Relaxed point defects in NiGe (Pnma)

Each is one defect in a periodic cell, named by the atoms that it adds and removes. Nearby atoms may have rearranged, and its site needn't be the most stable one. Unless it was free, the lattice is the bulk crystal's, which may come from another functional.

One interstitial H atom (Ge8HNi8), relaxed in r2SCAN with the lattice free:
17
Lattice="10.8027 0 -0.0243 16.2041 3.4349 -0.0364 16.1911 0 5.7831" pbc="T T T"
Ge 18.003 2.635 0.406
Ge 23.237 2.635 0.419
H 15.987 2.635 0.469
Ni 10.779 0.881 1.073
Ni 16.18 0.954 1.06
Ni 13.49 0.933 1.742
Ni 18.891 0.901 1.73
Ge 20.544 2.635 2.345
Ge 25.908 2.635 2.418
Ge 17.193 0.942 3.336
Ge 22.594 0.892 3.324
Ni 29.658 2.635 3.938
Ni 24.197 2.635 3.951
Ni 26.936 2.635 4.636
Ni 32.377 2.635 4.619
Ge 19.884 0.917 5.235
Ge 25.285 0.917 5.223
